Relaxed crystal structures

InSb3Te6 (P21/m), relaxed in HSE06+D3:
{"group": "P2_1/m", "cell": {"a": 12.129, "b": 4.167, "c": 14.014, "beta": 117.38}, "sites": [["In", "2e", 0.0555, 0.25, 0.4072], ["Sb", "2e", 0.2648, 0.25, 0.7686], ["Sb", "2e", 0.432, 0.25, 0.3472], ["Sb", "2e", 0.9069, 0.25, 0.0712], ["Te", "2e", 0.1731, 0.25, 0.0874], ["Te", "2e", 0.5007, 0.25, 0.7719], ["Te", "2e", 0.6508, 0.25, 0.5414], ["Te", "2e", 0.6566, 0.25, 0.0688], ["Te", "2e", 0.8321, 0.25, 0.4221], ["Te", "2e", 0.9553, 0.25, 0.7393]]}

K3SbTe3 (R3m), relaxed in HSE06+D3:
{"group": "R3m", "cell": {"a": 11.094, "c": 7.037}, "sites": [["Sb", "3a", 0, 0, 0], ["Te", "9b", 0.1284, 0.8716, 0.8252], ["K", "9b", 0.1414, 0.8586, 0.3307]]}

K3Al2SbTe3 (C2), relaxed in HSE06+D3:
{"group": "C2", "cell": {"a": 14.987, "b": 11.237, "c": 7.115, "beta": 89.97}, "sites": [["K", "4c", 0.1134, 0.12, 0.272], ["K", "4c", 0.8873, 0.865, 0.2298], ["K", "2a", 0, 0.393, 0], ["K", "2b", 0, 0.5872, 0.5], ["Al", "4c", 0.2801, 0.1117, 0.8245], ["Al", "4c", 0.7035, 0.8632, 0.6796], ["Sb", "4c", 0.1161, 0.1714, 0.7667], ["Te", "4c", 0.8748, 0.8064, 0.7336], ["Te", "4c", 0.3342, 0.0731, 0.1736], ["Te", "4c", 0.6658, 0.9112, 0.3262]]}

Cs3Al2SbTe3 (C2), relaxed in HSE06+D3:
{"group": "C2", "cell": {"a": 16.28, "b": 11.606, "c": 7.458, "beta": 93.02}, "sites": [["Cs", "4c", 0.109, 0.12, 0.27], ["Cs", "4c", 0.892, 0.8646, 0.2309], ["Cs", "2a", 0, 0.4049, 0], ["Cs", "2b", 0, 0.5764, 0.5], ["Al", "4c", 0.2738, 0.1109, 0.8134], ["Al", "4c", 0.71, 0.8667, 0.6893], ["Sb", "4c", 0.1241, 0.1858, 0.7645], ["Te", "4c", 0.8659, 0.7939, 0.7362], ["Te", "4c", 0.3211, 0.0662, 0.1552], ["Te", "4c", 0.6792, 0.9196, 0.3447]]}

Cs2Mg2AlSbTe3 (Cm), relaxed in HSE06+D3:
{"group": "Cm", "cell": {"a": 14.036, "b": 15.38, "c": 6.489, "beta": 117.69}, "sites": [["Cs", "2a", 0.125, 0, 0.875], ["Cs", "2a", 0.873, 0, 0.1757], ["Cs", "2a", 0.3753, 0, 0.6273], ["Cs", "2a", 0.6225, 0, 0.4234], ["Mg", "4b", 0.2661, 0.2573, 0.285], ["Mg", "4b", 0.7217, 0.2467, 0.7539], ["Al", "4b", 0.0045, 0.2555, 0.0175], ["Sb", "4b", 0.1218, 0.3614, 0.9257], ["Te", "4b", 0.8757, 0.351, 0.1238], ["Te", "4b", 0.8774, 0.1469, 0.689], ["Te", "4b", 0.1223, 0.147, 0.3649]]}

CsAl2SbTe2 (P-4m2), relaxed in HSE06+D3:
{"group": "P-4m2", "cell": {"a": 4.248, "c": 10.783}, "sites": [["Sb", "1a", 0, 0, 0], ["Cs", "1d", 0, 0, 0.5], ["Al", "2g", 0, 0.5, 0.142], ["Te", "2f", 0.5, 0.5, 0.2855]]}

RbAl2SbTe2 (P-4m2), relaxed in HSE06+D3:
{"group": "P-4m2", "cell": {"a": 4.221, "c": 10.503}, "sites": [["Sb", "1a", 0, 0, 0], ["Rb", "1d", 0, 0, 0.5], ["Al", "2g", 0, 0.5, 0.1466], ["Te", "2f", 0.5, 0.5, 0.2953]]}

CsBeAl2SbTe3 (C2221), relaxed in HSE06+D3:
{"group": "C222_1", "cell": {"a": 5.884, "b": 27.354, "c": 5.86}, "sites": [["Cs", "4b", 0, 0.2507, 0.25], ["Be", "4a", 0.7528, 0, 0], ["Al", "8c", 0.2396, 0.1058, 0.007], ["Sb", "4b", 0, 0.046, 0.25], ["Te", "4b", 0, 0.4511, 0.25], ["Te", "4b", 0, 0.8361, 0.25], ["Te", "4b", 0, 0.6628, 0.25]]}

CsBe2Al2SbTe4 (P-421m), relaxed in HSE06+D3:
{"group": "P-42_1m", "cell": {"a": 5.802, "c": 16.459}, "sites": [["Cs", "2c", 0, 0.5, 0.5011], ["Be", "4e", 0.2494, 0.7494, 0.0812], ["Al", "4e", 0.2591, 0.7591, 0.7416], ["Sb", "2c", 0, 0.5, 0.1579], ["Te", "2c", 0, 0.5, 0.8369], ["Te", "2a", 0, 0, 0], ["Te", "4d", 0, 0, 0.3549]]}

CsBeSbSiTe2 (P2221), relaxed in HSE06+D3:
{"group": "P222_1", "cell": {"a": 6.365, "b": 9.043, "c": 6.197}, "sites": [["Cs", "2b", 0.7499, 0.5, 0], ["Be", "2c", 0, 0.1632, 0.25], ["Si", "2d", 0.5, 0.1021, 0.25], ["Sb", "2a", 0.789, 0, 0], ["Te", "4e", 0.262, 0.2548, 0.0117]]}

CsBeSbSiTe2 (P2221), relaxed in HSE06+D3:
{"group": "P222_1", "cell": {"a": 5.74, "b": 10.498, "c": 5.741}, "sites": [["Cs", "2b", 0.7509, 0.5, 0], ["Be", "2c", 0, 0.1403, 0.25], ["Si", "2d", 0.5, 0.8694, 0.25], ["Sb", "2a", 0.7791, 0, 0], ["Te", "4e", 0.2501, 0.2725, 0.0006]]}

CsBe2Al2SbTe4 (P-421m), relaxed in HSE06+D3:
{"group": "P-42_1m", "cell": {"a": 5.807, "c": 32.875}, "sites": [["Te", "2c", 0, 0.5, -0.0004], ["Be", "4e", 0.2486, 0.7486, 0.0404], ["Te", "4d", 0, 0, 0.0808], ["Be", "4e", 0.2517, 0.7517, 0.8786], ["Sb", "2c", 0, 0.5, 0.16], ["Te", "2c", 0, 0.5, 0.8378], ["Al", "4e", 0.2414, 0.7414, 0.2101], ["Te", "4d", 0, 0, 0.2584], ["Cs", "2c", 0, 0.5, 0.3312], ["Cs", "2c", 0, 0.5, 0.6694], ["Te", "4d", 0, 0, 0.4034], ["Al", "4e", 0.2499, 0.7499, 0.5482], ["Sb", "2c", 0, 0.5, 0.5]]}

CsBe2Al2SbTe4 (C222), relaxed in HSE06+D3:
{"group": "C222", "cell": {"a": 5.755, "b": 38.077, "c": 5.76}, "sites": [["Sb", "2a", 0, 0, 0], ["Sb", "2c", 0.5, 0, 0.5], ["Al", "8l", 0.2514, 0.0424, 0.2515], ["Te", "4g", 0, 0.5844, 0], ["Te", "4h", 0, 0.0844, 0.5], ["Cs", "4g", 0, 0.1412, 0], ["Te", "4g", 0, 0.7126, 0], ["Te", "4h", 0, 0.2122, 0.5], ["Be", "4k", 0.25, 0.25, 0.252], ["Be", "4k", 0.25, 0.25, 0.748]]}
